Relaxed structures: Fddd TiSi2(111) on Fm-3m MgO(100)

3 cells of TiSi2(111) on 8 of MgO(100), with [01-1] along [011]; the film is strained by +4.2% and −0.4% in the plane and −0.4% along its normal. The learned potential PET-MAD placed the film on the substrate, for up to three pairs of terminations. DFT then relaxed up to 6 Å on each side of the interface, with the rest of the substrate held and the rest of the film rigid, and the same atoms of each slab alone.

The interface (72 Mg, 72 O, 48 Si and 24 Ti atoms), relaxed in r2SCAN+rVV10:
216
Lattice="-5.9181 0 0 -2.9591 -11.8363 0 0 0 46.08" pbc="T T F"
O -7.4 -10.357 6.531
O -4.441 -10.357 6.531
Mg -5.921 -8.878 6.547
Mg -2.962 -8.878 6.547
O -7.4 -7.398 6.531
O -4.441 -7.398 6.531
Mg -5.921 -5.918 6.547
Mg -2.962 -5.918 6.547
O -4.441 -4.439 6.531
O -1.482 -4.439 6.531
Mg -5.921 -2.959 6.547
Mg -2.962 -2.959 6.547
O -4.441 -1.48 6.531
O -1.482 -1.48 6.531
Mg -2.962 0 6.547
Mg -0.003 0 6.547
Mg -7.4 -10.357 8.635
Mg -4.441 -10.357 8.635
Mg -7.4 -7.398 8.635
Mg -4.441 -7.398 8.635
Mg -4.441 -4.439 8.635
Mg -1.482 -4.439 8.635
Mg -4.441 -1.48 8.635
Mg -1.482 -1.48 8.635
O -5.921 -8.878 8.654
O -2.962 -8.878 8.654
O -5.921 -5.919 8.654
O -2.962 -5.919 8.654
O -5.921 -2.96 8.654
O -2.962 -2.96 8.654
O -2.962 -0.001 8.654
O -0.003 -0.001 8.654
O -7.399 -10.357 10.747
O -4.44 -10.357 10.747
Mg -5.92 -8.878 10.729
Mg -2.961 -8.878 10.729
O -7.399 -7.398 10.747
O -4.44 -7.398 10.747
Mg -5.92 -5.919 10.729
Mg -2.961 -5.919 10.729
O -4.44 -4.439 10.747
O -1.481 -4.439 10.747
Mg -5.92 -2.959 10.729
Mg -2.961 -2.959 10.729
O -4.44 -1.48 10.747
O -1.481 -1.48 10.747
Mg -2.961 0 10.729
Mg -0.002 0 10.729
Mg -7.398 -10.357 12.829
Mg -4.439 -10.357 12.829
O -5.918 -8.877 12.829
O -2.959 -8.877 12.829
Mg -7.398 -7.398 12.829
Mg -4.439 -7.398 12.829
O -5.918 -5.918 12.829
O -2.959 -5.918 12.829
Mg -4.439 -4.439 12.829
Mg -1.48 -4.439 12.829
O -5.918 -2.959 12.829
O -2.959 -2.959 12.829
Mg -4.439 -1.48 12.829
Mg -1.48 -1.48 12.829
O -2.959 0 12.829
O 0 0 12.829
O -7.398 -10.357 14.922
O -4.439 -10.357 14.922
Mg -5.918 -8.877 14.922
Mg -2.959 -8.877 14.922
O -7.398 -7.398 14.922
O -4.439 -7.398 14.922
Mg -5.918 -5.918 14.922
Mg -2.959 -5.918 14.922
O -4.439 -4.439 14.922
O -1.48 -4.439 14.922
Mg -5.918 -2.959 14.922
Mg -2.959 -2.959 14.922
O -4.439 -1.48 14.922
O -1.48 -1.48 14.922
Mg -2.959 0 14.922
Mg 0 0 14.922
Mg -7.398 -10.357 17.014
Mg -4.439 -10.357 17.014
O -5.918 -8.877 17.014
O -2.959 -8.877 17.014
Mg -7.398 -7.398 17.014
Mg -4.439 -7.398 17.014
O -5.918 -5.918 17.014
O -2.959 -5.918 17.014
Mg -4.439 -4.439 17.014
Mg -1.48 -4.439 17.014
O -5.918 -2.959 17.014
O -2.959 -2.959 17.014
Mg -4.439 -1.48 17.014
Mg -1.48 -1.48 17.014
O -2.959 0 17.014
O 0 0 17.014
Mg -8.87 -11.833 19.113
Mg -5.918 -11.833 19.113
O -7.395 -10.369 19.12
O -4.436 -10.368 19.115
Mg -5.914 -8.877 19.116
Mg -2.96 -8.877 19.116
O -7.397 -7.4 19.104
O -4.438 -7.397 19.104
Mg -5.92 -5.92 19.114
Mg -2.956 -5.921 19.114
O -4.437 -4.427 19.118
O -1.478 -4.428 19.113
Mg -5.912 -2.962 19.112
Mg -2.96 -2.962 19.112
O -4.435 -1.48 19.125
O -1.476 -1.48 19.103
Mg -1.472 -1.48 21.138
Mg -4.435 -10.355 21.233
Mg -7.393 -10.345 21.216
O -5.915 -8.885 21.195
O -2.958 -8.886 21.197
Mg -7.397 -7.4 21.209
Mg -4.438 -7.399 21.208
O -5.918 -5.912 21.192
O -2.958 -5.912 21.191
Mg -4.435 -4.453 21.21
Mg -1.478 -4.443 21.225
O -5.932 -2.935 21.243
O -2.933 -2.935 21.244
Mg -4.429 -1.48 21.246
O -2.933 -0.027 21.248
O -0.01 -0.027 21.248
O -4.436 -10.378 23.298
O -7.388 -10.337 23.297
Mg -5.902 -8.849 23.322
Mg -2.973 -8.849 23.329
O -7.403 -7.389 23.267
O -4.442 -7.4 23.278
Mg -5.93 -5.947 23.319
Mg -2.941 -5.942 23.311
O -4.44 -4.463 23.28
O -1.48 -4.422 23.302
Mg -5.863 -3.032 23.346
O -4.416 -1.486 23.315
Mg -8.828 -11.776 23.365
Mg -5.953 -11.774 23.372
Mg -2.997 -3.02 23.367
O -1.434 -1.496 23.752
Si -1.32 -1.459 25.558
Si -7.211 -9.503 25.92
Si -4.277 -5.358 25.967
Si -3.61 -9.311 26.527
Si -6.587 -5.355 26.549
Si -3.57 -1.403 26.509
Ti -8.522 -11.686 26.833
Ti -5.514 -7.698 26.801
Ti -2.513 -3.692 26.825
Ti -5.49 -10.931 27.62
Ti -2.539 -6.964 27.615
Ti -5.484 -3.032 27.576
Si -1.552 -1.441 28.123
Si -7.448 -9.297 28.233
Si -4.518 -5.392 28.265
Si -4.509 -8.581 28.954
Si -1.555 -4.622 28.966
Si -4.497 -0.68 28.963
Si -6.421 -6.93 29.241
Si -3.466 -2.983 29.245
Si -3.474 -10.892 29.255
Si -6.376 -10.163 30.233
Si -3.403 -6.21 30.238
Si -6.383 -2.259 30.191
Ti -2.484 -8.583 30.513
Ti -5.436 -4.627 30.512
Ti -2.47 -0.686 30.509
Ti -8.338 -11.765 31.443
Ti -5.378 -7.82 31.443
Ti -2.419 -3.874 31.443
Si -4.412 -10.189 31.755
Si -7.371 -6.244 31.755
Si -4.412 -2.298 31.755
Si -7.367 -9.423 32.679
Si -4.408 -5.478 32.679
Si -1.449 -1.533 32.679
Si -6.309 -11.721 32.973
Si -3.349 -7.775 32.973
Si -6.309 -3.83 32.973
Si -3.345 -10.955 33.894
Si -6.304 -7.01 33.894
Si -3.345 -3.064 33.894
Ti -5.339 -9.38 34.208
Ti -2.38 -5.434 34.208
Ti -5.339 -1.489 34.208
Ti -2.31 -8.643 35.12
Ti -5.269 -4.697 35.12
Ti -2.31 -0.752 35.12
Si -7.331 -11.02 35.421
Si -4.372 -7.075 35.421
Si -1.413 -3.13 35.421
Si -4.282 -10.261 36.391
Si -7.241 -6.316 36.391
Si -4.282 -2.37 36.391
Si -6.183 -8.63 36.678
Si -3.224 -4.685 36.678
Si -0.265 -0.74 36.678
Si -6.146 -11.787 37.375
Si -3.187 -7.842 37.375
Si -6.146 -3.896 37.375
Ti -8.173 -10.255 38.003
Ti -5.214 -6.309 38.003
Ti -2.255 -2.364 38.003
Ti -5.142 -9.559 38.81
Ti -2.183 -5.613 38.81
Ti -5.142 -1.668 38.81
Si -7.007 -7.936 39.141
Si -4.048 -3.99 39.141
Si -1.089 -0.045 39.141
Si -6.403 -11.763 39.687
Si -3.444 -7.818 39.687
Si -6.403 -3.873 39.687

The strained slab of Fddd TiSi2(111) alone (48 Si and 24 Ti atoms), relaxed in r2SCAN+rVV10:
72
Lattice="-5.9181 0 0 -2.9591 -11.8363 0 0 0 26.88" pbc="T T F"
Si -7.186 -9.456 6.519
Si -4.227 -5.51 6.519
Si -1.268 -1.565 6.519
Si -3.599 -9.329 7.143
Si -6.559 -5.384 7.143
Si -3.599 -1.438 7.143
Ti -8.446 -11.66 7.426
Ti -5.487 -7.715 7.426
Ti -2.527 -3.769 7.426
Ti -5.438 -10.957 8.24
Ti -2.479 -7.011 8.24
Ti -5.438 -3.066 8.24
Si -7.402 -9.361 8.842
Si -4.443 -5.415 8.842
Si -1.483 -1.47 8.842
Si -4.455 -8.617 9.57
Si -1.496 -4.671 9.57
Si -4.455 -0.726 9.57
Si -3.4 -10.912 9.86
Si -6.359 -6.967 9.86
Si -3.4 -3.021 9.86
Si -6.308 -10.19 10.841
Si -3.349 -6.245 10.841
Si -6.308 -2.299 10.841
Ti -2.418 -8.611 11.122
Ti -5.377 -4.666 11.122
Ti -2.418 -0.72 11.122
Ti -8.278 -11.802 12.058
Ti -5.319 -7.856 12.058
Ti -2.36 -3.911 12.058
Si -4.353 -10.226 12.37
Si -7.312 -6.28 12.37
Si -4.353 -2.335 12.37
Si -7.308 -9.46 13.294
Si -4.349 -5.514 13.294
Si -1.39 -1.569 13.294
Si -6.249 -11.757 13.587
Si -3.29 -7.812 13.587
Si -6.249 -3.866 13.587
Si -3.286 -10.991 14.508
Si -6.245 -7.046 14.508
Si -3.286 -3.101 14.508
Ti -5.279 -9.416 14.823
Ti -2.32 -5.471 14.823
Ti -5.279 -1.525 14.823
Ti -2.251 -8.679 15.734
Ti -5.21 -4.734 15.734
Ti -2.25 -0.788 15.734
Si -7.271 -11.057 16.035
Si -4.312 -7.111 16.035
Si -1.353 -3.166 16.035
Si -4.223 -10.298 17.005
Si -7.182 -6.352 17.005
Si -4.223 -2.407 17.005
Si -6.124 -8.667 17.292
Si -3.165 -4.721 17.292
Si -0.206 -0.776 17.292
Si -6.087 -11.824 17.989
Si -3.128 -7.878 17.989
Si -6.087 -3.933 17.989
Ti -8.114 -10.291 18.618
Ti -5.155 -6.346 18.618
Ti -2.196 -2.4 18.618
Ti -5.083 -9.595 19.424
Ti -2.124 -5.65 19.424
Ti -5.083 -1.704 19.424
Si -6.948 -7.972 19.755
Si -3.989 -4.027 19.755
Si -1.03 -0.082 19.755
Si -6.344 -11.8 20.302
Si -3.385 -7.854 20.302
Si -6.344 -3.909 20.302
